Relaxed surfaces of ZrTi2Ni (Cmcm)

Miller indices refer to the conventional cell with roughly a = 4.2 Å, b = 10.1 Å, c = 6.5 Å. A slab's termination, or an adsorbate's site, needn't be the most stable one. Unless it was free, the lattice is the bulk crystal's, which may come from another functional.

A (100) slab (10 Ni, 20 Ti and 10 Zr atoms), relaxed in RPBE:
40
Lattice="6.5657 0 0 0 10.1787 0 0 0 23.4233" pbc="T T F"
Zr 4.924 0.574 7.547
Ti 3.523 3.545 7.54
Ti 6.325 3.545 7.54
Ti 0.24 6.634 7.54
Ti 3.043 6.634 7.54
Zr 1.641 9.605 7.547
Ni 1.641 2.013 7.689
Ni 4.924 8.165 7.689
Zr 1.641 4.502 9.532
Zr 4.924 5.676 9.532
Ti 0.228 1.426 9.628
Ti 3.055 1.426 9.628
Ni 4.924 2.981 9.551
Ni 1.641 7.198 9.551
Ti 3.511 8.753 9.628
Ti 6.337 8.753 9.628
Zr 4.924 0.574 11.712
Ni 1.641 2.166 11.712
Ti 3.526 3.663 11.712
Ti 6.323 3.663 11.712
Ti 0.243 6.516 11.712
Ti 3.04 6.516 11.712
Ni 4.924 8.012 11.712
Zr 1.641 9.605 11.712
Ti 0.228 1.426 13.796
Ti 3.055 1.426 13.796
Ti 3.511 8.753 13.796
Ti 6.337 8.753 13.796
Ni 4.924 2.981 13.873
Zr 1.641 4.502 13.891
Zr 4.924 5.676 13.891
Ni 1.641 7.198 13.873
Ni 1.641 2.013 15.735
Ni 4.924 8.165 15.735
Zr 4.924 0.574 15.876
Ti 3.523 3.545 15.883
Ti 6.325 3.545 15.883
Ti 0.24 6.634 15.883
Ti 3.043 6.634 15.883
Zr 1.641 9.605 15.876

A (100) slab with CO2H added as an adsorbate (1 C, 1 H, 10 Ni, 2 O, 20 Ti and 10 Zr atoms), relaxed in RPBE with the first 24 atoms held:
44
Lattice="6.5657 0 0 0 10.1787 0 0 0 23.4233" pbc="T T F"
Zr 4.924 0.574 6.297
Ti 3.523 3.545 6.29
Ti 6.325 3.545 6.29
Ti 0.24 6.634 6.29
Ti 3.043 6.634 6.29
Zr 1.641 9.605 6.297
Ni 1.641 2.013 6.439
Ni 4.924 8.165 6.439
Ni 4.924 2.981 8.301
Zr 1.641 4.502 8.282
Zr 4.924 5.676 8.282
Ni 1.641 7.198 8.301
Ti 0.228 1.426 8.378
Ti 3.055 1.426 8.378
Ti 3.511 8.753 8.378
Ti 6.337 8.753 8.378
Zr 4.924 0.574 10.462
Ni 1.641 2.166 10.462
Ti 3.526 3.663 10.462
Ti 6.323 3.663 10.462
Ti 0.243 6.516 10.462
Ti 3.04 6.516 10.462
Ni 4.924 8.012 10.462
Zr 1.641 9.605 10.462
Ti 3.039 1.444 12.546
Ti 0.193 1.455 12.546
Zr 1.631 4.503 12.566
Zr 4.964 5.656 12.625
Ni 1.636 7.208 12.608
Ti 3.522 8.73 12.581
Ti 6.331 8.729 12.569
Ni 4.894 2.989 12.653
Ni 1.608 2.071 14.438
Ni 5.003 8.167 14.523
Zr 4.898 0.568 14.611
Zr 1.621 9.702 14.577
Ti 3.425 3.668 14.704
Ti 3.065 6.53 14.651
Ti 0.298 6.556 14.739
Ti 6.354 3.642 14.766
O 0.568 4.994 16.054
C 1.889 5.463 16.071
O 2.352 5.565 17.39
H 1.579 5.543 17.991

A (100) slab with CO2H added as an adsorbate (1 C, 1 H, 10 Ni, 2 O, 20 Ti and 10 Zr atoms), relaxed in RPBE with the first 24 atoms held:
44
Lattice="6.5657 0 0 0 10.1787 0 0 0 23.4233" pbc="T T F"
Zr 4.924 0.574 6.297
Ti 3.523 3.545 6.29
Ti 6.325 3.545 6.29
Ti 0.24 6.634 6.29
Ti 3.043 6.634 6.29
Zr 1.641 9.605 6.297
Ni 1.641 2.013 6.439
Ni 4.924 8.165 6.439
Ni 4.924 2.981 8.301
Zr 1.641 4.502 8.282
Zr 4.924 5.676 8.282
Ni 1.641 7.198 8.301
Ti 0.228 1.426 8.378
Ti 3.055 1.426 8.378
Ti 3.511 8.753 8.378
Ti 6.337 8.753 8.378
Zr 4.924 0.574 10.462
Ni 1.641 2.166 10.462
Ti 3.526 3.663 10.462
Ti 6.323 3.663 10.462
Ti 0.243 6.516 10.462
Ti 3.04 6.516 10.462
Ni 4.924 8.012 10.462
Zr 1.641 9.605 10.462
Ti 3.043 1.443 12.545
Ti 0.196 1.455 12.551
Zr 1.629 4.498 12.565
Zr 4.976 5.656 12.623
Ni 1.616 7.204 12.61
Ti 3.514 8.733 12.569
Ti 6.324 8.731 12.578
Ni 4.901 2.989 12.654
Ni 1.615 2.07 14.437
Ni 4.954 8.155 14.523
Zr 4.901 0.557 14.61
Ti 3.038 6.526 14.613
Zr 1.631 9.698 14.584
Ti 3.443 3.664 14.691
Ti 6.369 3.651 14.776
Ti 0.266 6.575 14.762
O 0.596 5.004 16.038
C 1.89 5.512 16.108
O 2.189 5.611 17.475
H 3.097 5.958 17.553

A (100) slab with CO2H added as an adsorbate (1 C, 1 H, 10 Ni, 2 O, 20 Ti and 10 Zr atoms), relaxed in RPBE with the first 24 atoms held:
44
Lattice="6.5657 0 0 0 10.1787 0 0 0 23.4233" pbc="T T F"
Zr 4.924 0.574 6.297
Ti 3.523 3.545 6.29
Ti 6.325 3.545 6.29
Ti 0.24 6.634 6.29
Ti 3.043 6.634 6.29
Zr 1.641 9.605 6.297
Ni 1.641 2.013 6.439
Ni 4.924 8.165 6.439
Ni 4.924 2.981 8.301
Zr 1.641 4.502 8.282
Zr 4.924 5.676 8.282
Ni 1.641 7.198 8.301
Ti 0.228 1.426 8.378
Ti 3.055 1.426 8.378
Ti 3.511 8.753 8.378
Ti 6.337 8.753 8.378
Zr 4.924 0.574 10.462
Ni 1.641 2.166 10.462
Ti 3.526 3.663 10.462
Ti 6.323 3.663 10.462
Ti 0.243 6.516 10.462
Ti 3.04 6.516 10.462
Ni 4.924 8.012 10.462
Zr 1.641 9.605 10.462
Ni 1.643 7.245 12.541
Ti 3.549 8.746 12.546
Ti 0.215 1.446 12.563
Ti 3.062 1.461 12.553
Ni 4.924 2.977 12.638
Zr 1.613 4.536 12.632
Zr 4.942 5.613 12.643
Ti 6.335 8.708 12.569
Ni 1.641 1.905 14.504
Ni 4.951 8.211 14.507
Ti 3.019 6.598 14.592
Zr 1.661 9.584 14.6
Zr 4.913 0.608 14.662
Ti 0.289 6.547 14.747
Ti 3.344 3.58 14.827
Ti 6.498 3.57 14.849
C 1.741 4.979 15.09
O 4.889 2.702 15.947
O 0.572 5.024 16.012
H 4.9 2.705 16.92

A (100) slab with CO2H added as an adsorbate (1 C, 1 H, 10 Ni, 2 O, 20 Ti and 10 Zr atoms), relaxed in RPBE with the first 24 atoms held:
44
Lattice="6.5657 0 0 0 10.1787 0 0 0 23.4233" pbc="T T F"
Zr 4.924 0.574 6.297
Ti 3.523 3.545 6.29
Ti 6.325 3.545 6.29
Ti 0.24 6.634 6.29
Ti 3.043 6.634 6.29
Zr 1.641 9.605 6.297
Ni 1.641 2.013 6.439
Ni 4.924 8.165 6.439
Ni 4.924 2.981 8.301
Zr 1.641 4.502 8.282
Zr 4.924 5.676 8.282
Ni 1.641 7.198 8.301
Ti 0.228 1.426 8.378
Ti 3.055 1.426 8.378
Ti 3.511 8.753 8.378
Ti 6.337 8.753 8.378
Zr 4.924 0.574 10.462
Ni 1.641 2.166 10.462
Ti 3.526 3.663 10.462
Ti 6.323 3.663 10.462
Ti 0.243 6.516 10.462
Ti 3.04 6.516 10.462
Ni 4.924 8.012 10.462
Zr 1.641 9.605 10.462
Ti 0.217 1.452 12.546
Ti 3.064 1.451 12.546
Ni 4.923 2.984 12.642
Zr 1.642 4.507 12.575
Zr 4.925 5.656 12.628
Ni 1.64 7.205 12.631
Ti 3.516 8.727 12.572
Ti 6.332 8.728 12.572
Ni 1.641 2.086 14.432
Ni 4.925 8.146 14.509
Zr 4.924 0.544 14.602
Zr 1.641 9.715 14.575
Ti 3.47 3.651 14.748
Ti 6.379 3.654 14.748
Ti 0.249 6.559 14.731
Ti 3.035 6.555 14.73
O 0.437 5.044 16.074
O 2.841 5.041 16.072
C 1.64 5.712 16.364
H 1.641 6.069 17.403

A (100) slab with CO2H added as an adsorbate (1 C, 1 H, 10 Ni, 2 O, 20 Ti and 10 Zr atoms), relaxed in RPBE with the first 24 atoms held:
44
Lattice="6.5657 0 0 0 10.1787 0 0 0 23.4233" pbc="T T F"
Zr 4.924 0.574 6.297
Ti 3.523 3.545 6.29
Ti 6.325 3.545 6.29
Ti 0.24 6.634 6.29
Ti 3.043 6.634 6.29
Zr 1.641 9.605 6.297
Ni 1.641 2.013 6.439
Ni 4.924 8.165 6.439
Ni 4.924 2.981 8.301
Zr 1.641 4.502 8.282
Zr 4.924 5.676 8.282
Ni 1.641 7.198 8.301
Ti 0.228 1.426 8.378
Ti 3.055 1.426 8.378
Ti 3.511 8.753 8.378
Ti 6.337 8.753 8.378
Zr 4.924 0.574 10.462
Ni 1.641 2.166 10.462
Ti 3.526 3.663 10.462
Ti 6.323 3.663 10.462
Ti 0.243 6.516 10.462
Ti 3.04 6.516 10.462
Ni 4.924 8.012 10.462
Zr 1.641 9.605 10.462
Zr 1.641 4.512 12.519
Ti 3.048 1.448 12.574
Ti 0.232 1.451 12.576
Ni 4.921 2.968 12.602
Ni 1.641 7.214 12.634
Ti 3.508 8.745 12.56
Ti 6.34 8.746 12.56
Zr 4.924 5.676 12.653
Ni 4.924 8.098 14.477
Zr 4.923 0.498 14.587
Ni 1.644 2.117 14.602
Zr 1.641 9.69 14.609
Ti 3.467 3.647 14.663
Ti 6.387 3.648 14.667
Ti 0.259 6.56 14.717
Ti 3.022 6.559 14.716
O 0.474 4.972 16.023
O 2.825 4.97 16.023
C 1.648 4.214 16.242
H 1.648 3.794 17.254

A (010) slab (6 Ni, 12 Ti and 6 Zr atoms), relaxed in r2SCAN:
24
Lattice="4.1778 0 0 0 6.4295 0 0 0 29.0294" pbc="T T F"
Zr 0 4.822 7.741
Ti 2.089 0.2 8.485
Ti 2.089 3.014 8.485
Ni 0 1.607 8.932
Ni 2.089 4.822 9.948
Ti 0 3.424 10.569
Ti 0 6.22 10.569
Zr 2.089 1.607 11.422
Zr 2.089 4.822 12.578
Ti 0 0.254 13.421
Ti 0 2.961 13.421
Ni 2.089 1.607 14.125
Ni 0 4.822 14.905
Ti 2.089 3.469 15.608
Ti 2.089 6.176 15.608
Zr 0 1.607 16.451
Zr 0 4.822 17.607
Ti 2.089 0.21 18.46
Ti 2.089 3.005 18.46
Ni 0 1.607 19.081
Ni 2.089 4.822 20.097
Ti 0 3.415 20.544
Ti 0 6.229 20.544
Zr 2.089 1.607 21.288

A (021) slab (6 Ni, 12 Ti and 6 Zr atoms), relaxed in r2SCAN:
24
Lattice="4.1778 0 0 2.0889 8.1704 0 0 0 25.7805" pbc="T T F"
Zr 4.178 1.923 7.742
Ti 4.178 8.119 8.006
Ti 2.089 4.539 8.28
Ni 2.089 6.837 8.371
Ni 4.178 3.699 9.539
Ti 4.178 6.106 9.668
Ti 2.089 2.223 9.864
Zr 4.178 0.246 10.395
Zr 2.089 5.178 11.442
Ti 4.178 3.199 11.919
Ni 2.089 1.695 12.203
Ti 4.178 7.489 12.203
Ti 4.178 1.058 13.578
Ni 2.089 6.852 13.578
Ti 4.178 5.348 13.862
Zr 2.089 3.369 14.338
Zr 2.089 0.131 15.386
Ti 2.089 6.324 15.917
Ti 4.178 2.441 16.112
Ni 4.178 4.848 16.241
Ni 2.089 1.71 17.41
Ti 2.089 4.008 17.501
Ti 4.178 0.428 17.774
Zr 4.178 6.624 18.038

A (112) slab (10 Ni, 20 Ti and 10 Zr atoms), relaxed in r2SCAN:
40
Lattice="5.4573 0 0 -2.259 10.0461 0 0 0 25.9591" pbc="T T F"
Ti 3.138 0.724 7.441
Ti -0.712 6.086 7.839
Ni -0.488 8.64 7.764
Zr -0.613 3.195 8.106
Ti 2.09 4.787 8.086
Zr 2.02 7.907 8.273
Ti 0.416 0.291 8.593
Ni 1.954 2.373 8.647
Ni 3.398 5.677 9.888
Ti -0.594 7.834 9.963
Zr 3.287 0.222 10.29
Ti 3.275 3.219 10.442
Zr 0.489 4.921 10.538
Ti 0.471 1.996 10.688
Ni -1.919 9.477 11.023
Ti 2.086 7.34 11.076
Ni 1.839 2.789 12.452
Ti 3.34 4.953 12.495
Ti 1.73 0.234 12.81
Zr -0.499 7.362 12.831
Zr 4.358 2.017 13.128
Ti 2.128 9.145 13.149
Ti 0.518 4.426 13.464
Ni 2.019 6.589 13.507
Ti 1.772 2.039 14.884
Ni -1.939 9.947 14.936
Ti 3.387 7.383 15.271
Zr 3.369 4.458 15.421
Ti 0.583 6.16 15.517
Zr 0.571 9.157 15.669
Ti 4.452 1.545 15.996
Ni 0.461 3.702 16.071
Ni 1.905 7.006 17.312
Ti -2.015 9.088 17.366
Zr 1.838 1.472 17.687
Ti 1.768 4.592 17.873
Zr -0.986 6.183 17.854
Ti 4.57 3.292 18.12
Ni 4.346 0.738 18.195
Ti 0.72 8.654 18.518

A (100) slab (12 Ni, 24 Ti and 12 Zr atoms), relaxed in r2SCAN:
48
Lattice="6.4295 0 0 0 10.0833 0 0 0 25.4444" pbc="T T F"
Zr 4.822 0.555 7.53
Ti 3.447 3.483 7.53
Ti 6.197 3.483 7.53
Ti 0.232 6.6 7.53
Ti 2.982 6.6 7.53
Zr 1.607 9.528 7.53
Ni 1.607 1.986 7.731
Ni 4.822 8.097 7.731
Ni 4.822 2.939 9.518
Zr 1.607 4.46 9.504
Zr 4.822 5.623 9.504
Ni 1.607 7.145 9.518
Ti 0.217 1.407 9.631
Ti 2.997 1.407 9.631
Ti 3.432 8.676 9.631
Ti 6.212 8.676 9.631
Ti 3.455 3.612 11.647
Ti 6.189 3.612 11.647
Ti 0.24 6.471 11.647
Ti 2.975 6.471 11.647
Zr 4.822 0.556 11.716
Ni 1.607 2.127 11.709
Ni 4.822 7.957 11.709
Zr 1.607 9.527 11.716
Ni 4.822 2.915 13.736
Zr 1.607 4.485 13.728
Zr 4.822 5.598 13.728
Ni 1.607 7.168 13.736
Ti 0.24 1.43 13.797
Ti 2.975 1.43 13.797
Ti 3.455 8.654 13.797
Ti 6.189 8.654 13.797
Ti 3.432 3.634 15.814
Ti 6.212 3.634 15.814
Ti 0.217 6.449 15.814
Ti 2.997 6.449 15.814
Zr 4.822 0.581 15.94
Ni 1.607 2.103 15.927
Ni 4.822 7.98 15.927
Zr 1.607 9.502 15.94
Ni 4.822 3.056 17.713
Ni 1.607 7.028 17.713
Ti 0.232 1.559 17.914
Ti 2.982 1.559 17.914
Zr 1.607 4.486 17.915
Zr 4.822 5.597 17.915
Ti 3.447 8.525 17.914
Ti 6.197 8.525 17.914

A (001) slab (4 Ni, 8 Ti and 4 Zr atoms), relaxed in r2SCAN with the first 8 atoms held:
16
Lattice="4.1778 0 0 2.0889 5.0416 0 0 0 26.4971" pbc="T T F"
Ni 4.178 2.143 10.715
Zr 2.089 4.494 10.715
Ti 2.089 1.431 12.077
Ti 4.178 3.61 12.568
Zr 4.178 0.548 13.929
Ni 2.089 2.898 13.929
Ti 4.178 3.61 15.291
Ti 2.089 1.431 15.782
Zr 4.178 0.46 7.662
Ni 2.089 2.788 7.65
Ti 4.178 3.539 8.773
Ti 2.089 1.363 9.434
Ni 4.178 2.023 17.135
Zr 2.089 4.337 17.182
Ti 2.089 1.148 18.452
Ti 4.178 3.355 18.958

A (041) slab (10 Ni, 20 Ti and 10 Zr atoms), relaxed in r2SCAN:
40
Lattice="4.1778 0 0 2.0889 13.8119 0 0 0 26.2369" pbc="T T F"
Ti 2.089 13.158 7.611
Ni 4.178 1.471 8.388
Ti 2.089 2.856 8.457
Zr 4.178 8.361 8.451
Ti 2.089 10.466 8.522
Ni 4.178 11.895 8.542
Zr 4.178 5.008 8.714
Ti 2.089 0.344 9.388
Ti 2.089 7.012 9.804
Ni 2.089 9.254 10.54
Ti 4.178 10.704 10.663
Zr 4.178 2.424 10.753
Zr 2.089 12.738 10.796
Ti 2.089 4.44 10.904
Ni 4.178 5.915 11.035
Ti 4.178 8.191 11.683
Ti 2.089 0.995 12.19
Ni 2.089 3.247 12.944
Zr 2.089 10.214 13.035
Ti 4.178 4.782 13.125
Ti 4.178 12.245 13.112
Zr 2.089 6.814 13.202
Ni 2.089 13.78 13.293
Ti 4.178 2.221 14.047
Ti 4.178 8.837 14.554
Ni 4.178 11.113 15.202
Ti 2.089 12.587 15.333
Zr 2.089 4.289 15.441
Zr 2.089 0.792 15.484
Ti 4.178 6.324 15.574
Ni 2.089 7.774 15.697
Ti 2.089 10.015 16.433
Ti 4.178 2.871 16.849
Zr 4.178 12.02 17.523
Ni 4.178 5.132 17.695
Ti 2.089 6.562 17.715
Ti 4.178 0.36 17.78
Ni 2.089 1.745 17.848
Zr 4.178 8.666 17.786
Ti 2.089 3.87 18.625

A (011) slab (8 Ni, 16 Ti and 8 Zr atoms), relaxed in r2SCAN:
32
Lattice="4.1778 0 0 0 11.9587 0 0 0 26.2484" pbc="T T F"
Ni 0 11.26 7.956
Ti 2.089 9.941 8.398
Ti 0 4.092 8.742
Zr 2.089 0.997 8.827
Ti 2.089 6.015 9.375
Zr 0 8.139 9.55
Ni 2.089 3.534 9.98
Ti 0 11.334 10.129
Ti 0 2.236 10.732
Ni 2.089 10.04 10.726
Zr 0 5.503 11.397
Ti 2.089 7.78 11.526
Zr 2.089 0.519 11.949
Ti 0 9.822 12.325
Ti 2.089 3.745 12.394
Ni 0 2.501 13.128
Ni 0 7.59 13.121
Ti 0 0.269 13.923
Ti 2.089 6.346 13.854
Zr 2.089 9.571 14.3
Ti 2.089 2.31 14.722
Zr 0 4.587 14.851
Ni 2.089 0.05 15.522
Ti 0 7.855 15.516
Ti 0 10.715 16.12
Ni 2.089 6.556 16.268
Zr 0 1.951 16.698
Ti 2.089 4.075 16.874
Zr 2.089 9.093 17.421
Ti 0 5.999 17.506
Ti 2.089 0.15 17.85
Ni 0 10.789 18.292

A (111) slab (8 Ni, 16 Ti and 8 Zr atoms), relaxed in r2SCAN:
32
Lattice="5.4573 0 0 1.5991 7.499 0 0 0 27.5498" pbc="T T F"
Ti 6.224 3.926 7.641
Zr 3.43 2.329 8.09
Ti 3.245 7.235 8.127
Ni 0.45 1.763 8.705
Ni 1.921 5.29 9.054
Ti 5.97 7.221 9.274
Zr 4.425 4.796 9.811
Ti 1.787 3.032 10.236
Ti 4.424 2.04 10.859
Zr 1.769 0.254 11.017
Ti 1.708 5.421 11.519
Ni 5.815 7.254 11.967
Ni 5.765 3.379 12.3
Ti 4.365 5.233 12.709
Zr 2.795 2.814 13.163
Ti 5.605 1.026 13.427
Ti 2.771 0.066 14.123
Zr 1.723 5.777 14.387
Ti 5.611 3.359 14.84
Ni 4.21 5.213 15.25
Ni 4.16 1.337 15.583
Ti 2.81 3.171 16.031
Zr 1.15 0.838 16.533
Ti 5.551 6.551 16.691
Ti 2.731 5.559 17.314
Zr 5.55 3.796 17.739
Ti 4.005 1.371 18.276
Ni 2.597 3.301 18.496
Ni 4.068 6.829 18.845
Ti 1.273 1.356 19.422
Zr 6.545 6.262 19.46
Ti 3.751 4.665 19.909

A (130) slab (8 Ni, 16 Ti and 8 Zr atoms), relaxed in r2SCAN:
32
Lattice="6.4295 0 0 0 8.043 0 0 0 24.7542" pbc="T T F"
Ni 4.822 6.721 7.868
Zr 4.822 3.58 8.075
Ti 3.452 0.741 8.256
Ti 6.193 0.741 8.256
Ti 0.293 5.749 8.74
Ti 2.922 5.749 8.74
Zr 1.607 2.959 8.944
Ni 1.607 7.88 9.371
Ni 4.822 1.928 10.05
Zr 4.822 6.871 10.604
Ti 3.454 3.992 10.885
Ti 6.19 3.992 10.885
Ti 0.245 1.005 11.26
Ti 2.969 1.005 11.26
Zr 1.607 6.164 11.529
Ni 1.607 3.037 12.028
Ni 4.822 5.195 12.726
Zr 4.822 2.069 13.225
Ti 3.46 7.228 13.494
Ti 6.184 7.228 13.494
Ti 0.239 4.24 13.869
Ti 2.976 4.24 13.869
Zr 1.607 1.362 14.15
Ni 1.607 6.304 14.705
Ni 4.822 0.352 15.383
Zr 4.822 5.274 15.81
Ti 3.507 2.484 16.014
Ti 6.137 2.484 16.014
Ti 0.237 7.492 16.498
Ti 2.978 7.492 16.498
Zr 1.607 4.652 16.679
Ni 1.607 1.512 16.886

A (132) slab (12 Ni, 24 Ti and 12 Zr atoms), relaxed in r2SCAN:
48
Lattice="8.043 0 0 -1.5327 8.2928 0 0 0 26.5204" pbc="T T F"
Zr 0.547 0.837 7.662
Ti 5.879 6.316 7.973
Ni 3.271 0.69 8.06
Ti 5.48 2.003 8.125
Ti 2.496 2.912 8.292
Ti 0.714 6.6 8.28
Ni 4.58 4.237 8.642
Zr -0.42 3.969 8.944
Zr 3.614 7.642 9.548
Ti 2.487 4.961 9.918
Ni 6.705 7.205 9.913
Ti 2.243 0.434 10.165
Ti 7.304 1.151 10.201
Ni 1.335 2.633 10.48
Ti 5.48 5.048 10.603
Zr 4.432 2.312 10.835
Zr 0.334 5.957 11.535
Ti 7.296 3.259 11.968
Ni 3.421 5.657 11.976
Ti 5.508 7.191 12.252
Ti 2.521 7.813 12.271
Ni 6.109 1.035 12.516
Ti 2.261 3.393 12.518
Zr 1.202 0.696 12.896
Zr 5.118 4.312 13.624
Ti 4.06 1.615 14.002
Ni 0.212 3.972 14.005
Ti 2.267 5.487 14.25
Ti -0.72 6.109 14.268
Ni 1.367 7.643 14.545
Ti 7.067 1.748 14.552
Zr 4.454 7.344 14.986
Zr 1.888 2.696 15.685
Ti -0.692 8.252 15.917
Ni 4.986 2.375 16.04
Ti 7.06 3.857 16.319
Ti 4.078 4.574 16.356
Ti 3.833 0.047 16.602
Ni 6.126 6.095 16.607
Zr 1.174 5.658 16.972
Zr 6.741 1.039 17.576
Ni 1.74 0.77 17.878
Ti 3.824 2.095 18.229
Ti 4.074 6.7 18.24
Ti 0.841 3.004 18.395
Ni 3.049 4.317 18.461
Ti -1.092 6.985 18.547
Zr 5.774 4.171 18.859

A (131) slab (10 Ni, 20 Ti and 10 Zr atoms), relaxed in r2SCAN with the first 16 atoms held:
40
Lattice="7.6676 0 0 -3.4145 7.2822 0 0 0 26.4589" pbc="T T F"
Ti 1.771 5.232 11.138
Ti 3.321 2.653 11.683
Zr 5.601 0.554 12.412
Ni -0.509 5.468 12.351
Ti -2.789 6.689 12.536
Ti 5.605 3.724 12.71
Zr 0.629 2.576 12.834
Ni 3.325 4.945 12.896
Ti 2.909 0.478 13.563
Ti 1.044 5.181 14.108
Ni 0.629 0.713 14.776
Zr 3.325 3.082 14.837
Ti 6.016 1.935 14.961
Ti 3.328 6.251 15.136
Ni 4.463 0.191 15.321
Zr -1.647 5.104 15.26
Ti 1.902 1.676 7.737
Zr -0.791 2.597 7.677
Ni 3.868 0.28 7.793
Ti -1.215 5.734 7.883
Zr 1.644 4.757 8.008
Ni 0.304 0.047 8.217
Ti 4.155 2.694 8.751
Ti 5.639 0.103 9.232
Ni 1.779 2.98 9.873
Zr 4.433 5.317 10.02
Ti -0.536 4.171 10.11
Zr 2.897 0.009 10.329
Ti 0.234 1.225 10.313
Ni 5.616 2.393 10.506
Ti 0.62 2.995 15.923
Ti 2.26 0.418 16.488
Zr 1.01 5.566 17.218
Ni 6.084 3.279 17.256
Ti 3.783 4.442 17.385
Zr 7.25 0.376 17.562
Ti 4.536 1.545 17.627
Ni 2.199 2.621 17.589
Ti -1.586 5.606 18.265
Ti 0.125 3.035 18.77

A (110) slab (6 Ni, 12 Ti and 6 Zr atoms), relaxed in r2SCAN:
24
Lattice="5.4573 0 0 0 6.4295 0 0 0 25.4831" pbc="T T F"
Ti 0.587 3.509 7.583
Ti 0.587 6.135 7.583
Ni 1.803 1.607 8.321
Zr 3.335 4.822 8.524
Zr 4.361 1.607 9.126
Ni 0.333 4.822 9.64
Ti 1.751 0.196 10.29
Ti 1.751 3.019 10.29
Ti 4.387 3.477 11.349
Ti 4.387 6.167 11.349
Ni 0.293 1.607 11.909
Zr 1.725 4.822 12.567
Zr 2.792 1.607 12.916
Ni 4.225 4.822 13.574
Ti 0.131 0.262 14.134
Ti 0.131 2.952 14.134
Ti 2.767 3.41 15.193
Ti 2.767 6.234 15.193
Ni 4.185 1.607 15.843
Zr 0.157 4.822 16.357
Zr 1.183 1.607 16.959
Ni 2.715 4.822 17.162
Ti 3.931 0.294 17.9
Ti 3.931 2.921 17.9
